Tetragonal La2Ni3P4 from first principles

This crystal was modelled from Ca2Ni3P4 (P-4m2; itself a constructed crystal) by replacing Ca by La.

How was it computed?
The geometry is from r2SCAN (our DFT code, 500 eV cutoff) under symmetry constraints. Values from PBEsol (our DFT code) follow a separate relaxation.

Computing times, on virtual CPUs of a shared AMD EPYC server
Method | k-points | One run
r2SCAN (our DFT code) | 9×9×4 | 94 s on 1 CPU
PBEsol (our DFT code) | 9×9×4 | 56 s on 1 CPU
LAK (VASP) | 9×9×4 | not given
OFR2 (VASP) | 9×9×4 | not given
HSE06 (our DFT code) | 9×9×4 | 1.9 min on 8 CPUs
PBEsol+DMFT (w2dynamics) | 10×10×4 | not given
One run is the wall time to compute the 9-atom cell from scratch, at fixed geometry with those k-points, plus any analysis of its bands, orbitals and charges, which differs between methods. DMFT's k-points and times are for primitive cells, which can have fewer atoms, and one run covers its bands and all the iterations of its loop.

The properties listed below are for a state with no moment on Ni. The formation energy's elemental references include orthorhombic P. The resistivity is only the part that phonons cause in a perfect, ordered crystal, by the Boltzmann equation with harmonic phonons and no thermal expansion. In tests, half of 74 compounds measured 1.1 to 2 times r2SCAN's value, or 1.2 to 2.1 times PBEsol's, in part from their defects. A quarter measured more, carbides often several times as much, and a few about a third less than was computed. The mean over directions is the inverse of the mean conductivity, and is near a polycrystal's value.

Where are the atoms?
The crystal is tetragonal, P-4m2 (No. 115), with a = 4.032 Å, c = 9.226 Å. Its sites are P 2g (1/2, 0, 0.377), 2g (1/2, 0, 0.120); La 2g (0, 1/2, 0.266); Ni 1a (0, 0, 0), 1b (1/2, 1/2, 0), 1c (1/2, 1/2, 1/2).

What does the calculation predict?
Formation energy (eV/atom): r2SCAN gives −1.101, PBEsol gives −1.097
Volume per atom (Å³): r2SCAN gives 16.66, PBEsol gives 16.16
Resistivity from phonons at 300 K (mean over directions), in μΩ cm: r2SCAN gives 47.9, PBEsol gives 39.8
Bulk modulus (GPa): PBEsol gives 134

It has no band gap in r2SCAN, and the states at the Fermi level are mainly Ni d and P p. It has none in HSE06 either. PBEsol in the program GPAW has no result, as it didn't converge within the allowed steps. Dynamical mean-field theory (PBEsol+DMFT in w2dynamics; U = 8.5 eV and J = 0.93 eV on Ni d; a static U of 2 eV on P p; no 4f states) describes the paramagnet at 600 K. Such results depend on U and J, and some true Mott insulators stay metals. The paramagnet is a Fermi liquid. It has a mass enhancement of 1.2 and no large unscreened d moment.

What is known of its stability?
At 0 K, r2SCAN finds no imaginary vibration in a supercell of 162 atoms.